Relaxed surfaces of LaAl4NC3 (C2/m)

Miller indices refer to the conventional cell with roughly a = 11.5 Å, b = 3.3 Å, c = 11.6 Å, beta = 91.7°. A slab's termination, or an adsorbate's site, needn't be the most stable one. Unless it was free, the lattice is the bulk crystal's, which may come from another functional.

A (201) slab (16 Al, 12 C, 4 La and 4 N atoms), relaxed in RPBE:
36
Lattice="3.3924 0 0 -1.6962 13.3805 0 0 0 24.9447" pbc="T T F"
Al 0 3.246 7.969
C 0 1.263 8.281
Al 1.696 12.665 8.257
C 0 11.546 8.509
C 1.696 4.015 8.674
N 0 7.036 8.789
La 1.696 9.493 8.818
Al 1.696 6.028 8.949
Al 1.696 1.595 9.209
Al 0 11.548 10.572
Al 0 7.379 10.71
C 0 9.379 10.968
La 0 3.762 11.089
N 1.696 6.43 11.065
C 1.696 1.697 11.212
C 1.696 11.973 11.602
Al 0 0.617 11.652
Al 1.696 9.917 11.984
Al 1.696 6.139 12.961
Al 1.696 2.059 13.293
C 1.696 4.082 13.343
C 0 0.978 13.733
N 1.696 9.625 13.88
La 0 12.294 13.856
C 0 6.677 13.977
Al 0 8.676 14.235
Al 0 4.508 14.373
Al 0 1.081 15.735
Al 1.696 10.028 15.996
La 1.696 6.563 16.127
N 0 9.02 16.156
C 1.696 12.041 16.27
C 0 4.51 16.435
C 1.696 1.413 16.664
Al 1.696 3.391 16.688
Al 0 12.809 16.975

A (201) slab with C added as an adsorbate (32 Al, 25 C, 8 La and 8 N atoms, net moment 0.7 μB), relaxed in RPBE with the first 42 atoms held:
73
Lattice="6.7848 0 0 -1.6962 13.3805 0 0 0 24.9447" pbc="T T F"
Al 0 3.246 6.719
Al 3.392 3.246 6.719
C 0 1.263 7.031
C 3.392 1.263 7.031
Al 1.696 12.665 7.007
Al 5.089 12.665 7.007
C 0 11.546 7.259
C 3.392 11.546 7.259
C 1.696 4.015 7.424
C 5.089 4.015 7.424
N 0 7.036 7.539
N 3.392 7.036 7.539
La 1.696 9.493 7.568
La 5.089 9.493 7.568
Al 1.696 6.028 7.699
Al 5.089 6.028 7.699
Al 1.696 1.595 7.959
Al 5.089 1.595 7.959
Al 0 11.548 9.322
Al 3.392 11.548 9.322
Al 0 7.379 9.46
Al 3.392 7.379 9.46
C 0 9.379 9.718
C 3.392 9.379 9.718
La 0 3.762 9.839
La 3.392 3.762 9.839
N 1.696 6.43 9.815
N 5.089 6.43 9.815
C 1.696 1.697 9.962
C 5.089 1.697 9.962
Al 0 0.617 10.402
Al 3.392 0.617 10.402
C 1.696 11.973 10.352
C 5.089 11.973 10.352
Al 1.696 9.917 10.734
Al 5.089 9.917 10.734
Al 1.696 6.139 11.711
Al 5.089 6.139 11.711
Al 1.696 2.059 12.043
Al 5.089 2.059 12.043
C 1.696 4.082 12.093
C 5.089 4.082 12.093
C 0.004 1 12.501
C 3.389 0.984 12.488
N 1.712 9.62 12.633
N 5.111 9.618 12.633
La -0.01 12.271 12.556
La 3.394 12.295 12.559
C 3.402 6.686 12.713
C 0.01 6.651 12.784
Al 3.42 8.674 12.935
Al -0.01 4.529 13.013
Al 0.021 8.666 12.97
Al 3.394 4.559 13.127
Al 3.373 0.953 14.482
Al 0.019 1.079 14.499
Al 5.11 10.024 14.722
Al 1.7 10.053 14.698
N 0.022 9.018 14.898
N 3.406 8.996 14.9
La 5.215 6.672 14.951
La 1.894 6.812 14.967
C 1.692 12.042 15.015
C 5.098 12.005 15.037
C -0.111 4.244 15.096
C 3.414 4.506 15.174
C 5.079 1.333 15.425
Al 4.866 3.23 15.367
C 1.708 1.382 15.49
Al 1.869 3.33 15.572
Al 3.408 12.745 15.727
Al -0.012 12.765 15.757
C 0.432 4.996 16.043

A (201) slab with C added as an adsorbate (32 Al, 25 C, 8 La and 8 N atoms, net moment 1.2 μB), relaxed in RPBE with the first 42 atoms held:
73
Lattice="6.7848 0 0 -1.6962 13.3805 0 0 0 24.9447" pbc="T T F"
Al 0 3.246 6.719
Al 3.392 3.246 6.719
C 0 1.263 7.031
C 3.392 1.263 7.031
Al 1.696 12.665 7.007
Al 5.089 12.665 7.007
C 0 11.546 7.259
C 3.392 11.546 7.259
C 1.696 4.015 7.424
C 5.089 4.015 7.424
N 0 7.036 7.539
N 3.392 7.036 7.539
La 1.696 9.493 7.568
La 5.089 9.493 7.568
Al 1.696 6.028 7.699
Al 5.089 6.028 7.699
Al 1.696 1.595 7.959
Al 5.089 1.595 7.959
Al 0 11.548 9.322
Al 3.392 11.548 9.322
Al 0 7.379 9.46
Al 3.392 7.379 9.46
C 0 9.379 9.718
C 3.392 9.379 9.718
La 0 3.762 9.839
La 3.392 3.762 9.839
N 1.696 6.43 9.815
N 5.089 6.43 9.815
C 1.696 1.697 9.962
C 5.089 1.697 9.962
Al 0 0.617 10.402
Al 3.392 0.617 10.402
C 1.696 11.973 10.352
C 5.089 11.973 10.352
Al 1.696 9.917 10.734
Al 5.089 9.917 10.734
Al 1.696 6.139 11.711
Al 5.089 6.139 11.711
Al 1.696 2.059 12.043
Al 5.089 2.059 12.043
C 1.696 4.082 12.093
C 5.089 4.082 12.093
C 0 0.989 12.503
C 3.392 0.99 12.488
N 1.696 9.61 12.627
N 5.089 9.614 12.628
La -0.003 12.286 12.575
La 3.395 12.288 12.576
C 0 6.669 12.737
C 3.392 6.669 12.752
Al 3.393 8.676 12.943
Al 0 4.569 13.025
Al -0.001 8.666 12.958
Al 3.392 4.471 13.175
Al 0 1.042 14.511
Al 3.392 1.009 14.482
Al 1.692 10.014 14.715
Al 5.093 10.016 14.717
La 1.749 6.691 14.87
La 5.034 6.69 14.872
N 0 8.988 14.891
N 3.393 8.974 14.891
C 0.001 4.519 15.034
C 1.697 12.001 15.012
C 5.088 12.005 15.019
C 3.392 4.476 15.27
C 1.708 1.343 15.448
C 5.077 1.344 15.448
Al 0.002 12.743 15.731
Al 3.39 12.745 15.732
Al 1.861 3.264 15.754
Al 4.923 3.264 15.755
C -0.001 4.073 16.286

A (201) slab with C added as an adsorbate (32 Al, 25 C, 8 La and 8 N atoms, net moment 0.7 μB), relaxed in RPBE with the first 42 atoms held:
73
Lattice="6.7848 0 0 -1.6962 13.3805 0 0 0 24.9447" pbc="T T F"
Al 0 3.246 6.719
Al 3.392 3.246 6.719
C 0 1.263 7.031
C 3.392 1.263 7.031
Al 1.696 12.665 7.007
Al 5.089 12.665 7.007
C 0 11.546 7.259
C 3.392 11.546 7.259
C 1.696 4.015 7.424
C 5.089 4.015 7.424
N 0 7.036 7.539
N 3.392 7.036 7.539
La 1.696 9.493 7.568
La 5.089 9.493 7.568
Al 1.696 6.028 7.699
Al 5.089 6.028 7.699
Al 1.696 1.595 7.959
Al 5.089 1.595 7.959
Al 0 11.548 9.322
Al 3.392 11.548 9.322
Al 0 7.379 9.46
Al 3.392 7.379 9.46
C 0 9.379 9.718
C 3.392 9.379 9.718
La 0 3.762 9.839
La 3.392 3.762 9.839
N 1.696 6.43 9.815
N 5.089 6.43 9.815
C 1.696 1.697 9.962
C 5.089 1.697 9.962
Al 0 0.617 10.402
Al 3.392 0.617 10.402
C 1.696 11.973 10.352
C 5.089 11.973 10.352
Al 1.696 9.917 10.734
Al 5.089 9.917 10.734
Al 1.696 6.139 11.711
Al 5.089 6.139 11.711
Al 1.696 2.059 12.043
Al 5.089 2.059 12.043
C 1.696 4.082 12.093
C 5.089 4.082 12.093
C 0.004 0.985 12.539
C 3.394 0.988 12.482
N 1.689 9.645 12.635
N 5.08 9.576 12.627
La 0.059 12.283 12.603
La 3.397 12.28 12.628
C 0.005 6.664 12.719
C 3.387 6.664 12.718
Al 0.024 8.641 12.933
Al 3.354 8.641 12.931
Al 0.005 4.503 13.115
Al 3.386 4.512 13.117
Al 3.384 1.234 14.427
Al 0.002 1.388 14.482
Al 5.076 9.802 14.617
Al 1.685 10.01 14.758
La 5.092 6.541 14.874
La 1.701 6.623 14.865
N 0.006 8.968 14.881
N 3.362 8.957 14.881
C 4.982 11.776 14.989
C 1.668 12.016 15.108
C -0.007 4.452 15.169
C 3.39 4.521 15.189
C 1.714 1.479 15.436
C 5.065 1.471 15.412
Al 5.06 3.435 15.475
Al 1.715 3.453 15.477
Al 3.222 12.959 15.925
Al 0.164 12.981 15.97
C 5.092 12.226 16.236

A (201) slab with C added as an adsorbate (32 Al, 25 C, 8 La and 8 N atoms, net moment 1.2 μB), relaxed in RPBE with the first 42 atoms held:
73
Lattice="6.7848 0 0 -1.6962 13.3805 0 0 0 24.9447" pbc="T T F"
Al 0 3.246 6.719
Al 3.392 3.246 6.719
C 0 1.263 7.031
C 3.392 1.263 7.031
Al 1.696 12.665 7.007
Al 5.089 12.665 7.007
C 0 11.546 7.259
C 3.392 11.546 7.259
C 1.696 4.015 7.424
C 5.089 4.015 7.424
N 0 7.036 7.539
N 3.392 7.036 7.539
La 1.696 9.493 7.568
La 5.089 9.493 7.568
Al 1.696 6.028 7.699
Al 5.089 6.028 7.699
Al 1.696 1.595 7.959
Al 5.089 1.595 7.959
Al 0 11.548 9.322
Al 3.392 11.548 9.322
Al 0 7.379 9.46
Al 3.392 7.379 9.46
C 0 9.379 9.718
C 3.392 9.379 9.718
La 0 3.762 9.839
La 3.392 3.762 9.839
N 1.696 6.43 9.815
N 5.089 6.43 9.815
C 1.696 1.697 9.962
C 5.089 1.697 9.962
Al 0 0.617 10.402
Al 3.392 0.617 10.402
C 1.696 11.973 10.352
C 5.089 11.973 10.352
Al 1.696 9.917 10.734
Al 5.089 9.917 10.734
Al 1.696 6.139 11.711
Al 5.089 6.139 11.711
Al 1.696 2.059 12.043
Al 5.089 2.059 12.043
C 1.696 4.082 12.093
C 5.089 4.082 12.093
La 3.396 12.211 12.534
C 0.026 0.999 12.552
C 3.367 1.001 12.551
N 1.705 9.613 12.609
N 5.081 9.623 12.611
La 0 12.249 12.557
C 0.002 6.696 12.707
C 3.39 6.681 12.699
Al -0.014 8.676 12.91
Al 3.407 8.65 12.894
Al 0.009 4.531 13.125
Al 3.384 4.529 13.123
Al -0.025 0.808 14.529
Al 3.419 0.808 14.527
Al 1.728 10.009 14.622
Al 5.059 9.974 14.643
La 1.694 6.816 14.796
N 3.38 8.983 14.849
La 5.081 6.59 14.904
N 0.014 9.056 14.853
C 1.74 11.983 14.906
C 5.041 11.962 14.917
C -0.069 4.584 15.178
C 3.462 4.583 15.177
Al 5.089 3.364 15.421
C 5.089 1.314 15.475
Al 1.696 3.866 15.562
Al -0.002 12.227 15.827
Al 3.392 12.674 15.776
C 1.692 0.799 15.897
C 1.699 2.05 16.124

A (201) slab with C added as an adsorbate (32 Al, 25 C, 8 La and 8 N atoms), relaxed in RPBE with the first 42 atoms held:
73
Lattice="6.7848 0 0 -1.6962 13.3805 0 0 0 24.9447" pbc="T T F"
Al 0 3.246 6.719
Al 3.392 3.246 6.719
C 0 1.263 7.031
C 3.392 1.263 7.031
Al 1.696 12.665 7.007
Al 5.089 12.665 7.007
C 0 11.546 7.259
C 3.392 11.546 7.259
C 1.696 4.015 7.424
C 5.089 4.015 7.424
N 0 7.036 7.539
N 3.392 7.036 7.539
La 1.696 9.493 7.568
La 5.089 9.493 7.568
Al 1.696 6.028 7.699
Al 5.089 6.028 7.699
Al 1.696 1.595 7.959
Al 5.089 1.595 7.959
Al 0 11.548 9.322
Al 3.392 11.548 9.322
Al 0 7.379 9.46
Al 3.392 7.379 9.46
C 0 9.379 9.718
C 3.392 9.379 9.718
La 0 3.762 9.839
La 3.392 3.762 9.839
N 1.696 6.43 9.815
N 5.089 6.43 9.815
C 1.696 1.697 9.962
C 5.089 1.697 9.962
Al 0 0.617 10.402
Al 3.392 0.617 10.402
C 1.696 11.973 10.352
C 5.089 11.973 10.352
Al 1.696 9.917 10.734
Al 5.089 9.917 10.734
Al 1.696 6.139 11.711
Al 5.089 6.139 11.711
Al 1.696 2.059 12.043
Al 5.089 2.059 12.043
C 1.696 4.082 12.093
C 5.089 4.082 12.093
La 0 12.242 12.547
La 3.395 12.206 12.546
C 0.025 1 12.551
C 3.368 1.003 12.55
N 1.705 9.616 12.61
N 5.079 9.623 12.611
C 0.002 6.697 12.704
C 3.39 6.68 12.695
Al 3.405 8.648 12.892
Al -0.013 8.675 12.91
Al 0.008 4.533 13.126
Al 3.384 4.532 13.123
Al -0.021 0.822 14.523
Al 3.413 0.82 14.522
Al 1.727 9.999 14.623
Al 5.056 9.966 14.643
La 1.697 6.809 14.804
N 3.379 8.977 14.85
La 5.084 6.604 14.901
N 0.012 9.056 14.853
C 1.742 11.974 14.925
C 5.035 11.952 14.936
C -0.069 4.583 15.179
C 3.463 4.583 15.176
Al 5.091 3.371 15.415
C 5.089 1.315 15.467
Al 1.697 3.864 15.555
Al -0.004 12.234 15.785
Al 3.392 12.688 15.785
C 1.693 0.79 15.922
C 1.702 2.047 16.106
